Relaxed structures from a DFT study of gaseous Hf(NEt2); name: (diethylamido)hafnium

They can include metastable forms and fragments. An ion may have rearranged or come apart. Learned potentials proposed many of the starting structures.

The neutral form of Hf(NEt2) (4 C, 10 H, 1 Hf and 1 N atoms, doublet), relaxed in ωB97X-D3(BJ):
16
pbc="F F F"
Hf 0.711 -2.478 -1.58
C -0.36 1.454 -1.313
C 0.738 0.458 -0.944
N 0.244 -0.85 -0.543
C -0.6 -0.937 0.639
C 0.082 -0.487 1.929
H -1.006 1.041 -2.103
H -0.995 1.698 -0.446
H 0.079 2.396 -1.677
H 1.39 0.887 -0.16
H 1.395 0.303 -1.822
H -1.539 -0.371 0.49
H -0.908 -1.996 0.743
H 0.338 0.584 1.901
H -0.582 -0.646 2.794
H 1.011 -1.055 2.093

The cation of Hf(NEt2) (4 C, 10 H, 1 Hf and 1 N atoms, charge +1, singlet), relaxed in ωB97X-D3(BJ):
16
pbc="F F F"
Hf -0.053 -1.785 -1.822
C 1.463 1.519 -0.618
C 0.203 0.893 -1.199
N -0.188 -0.376 -0.55
C -0.602 -0.317 0.855
C -1.088 -1.672 1.344
H 1.315 1.82 0.429
H 2.311 0.818 -0.661
H 1.729 2.421 -1.188
H 0.364 0.692 -2.283
H -0.658 1.582 -1.163
H 0.251 0.027 1.46
H -1.398 0.441 0.943
H -0.291 -2.434 1.287
H -1.396 -1.607 2.397
H -1.961 -2.022 0.768
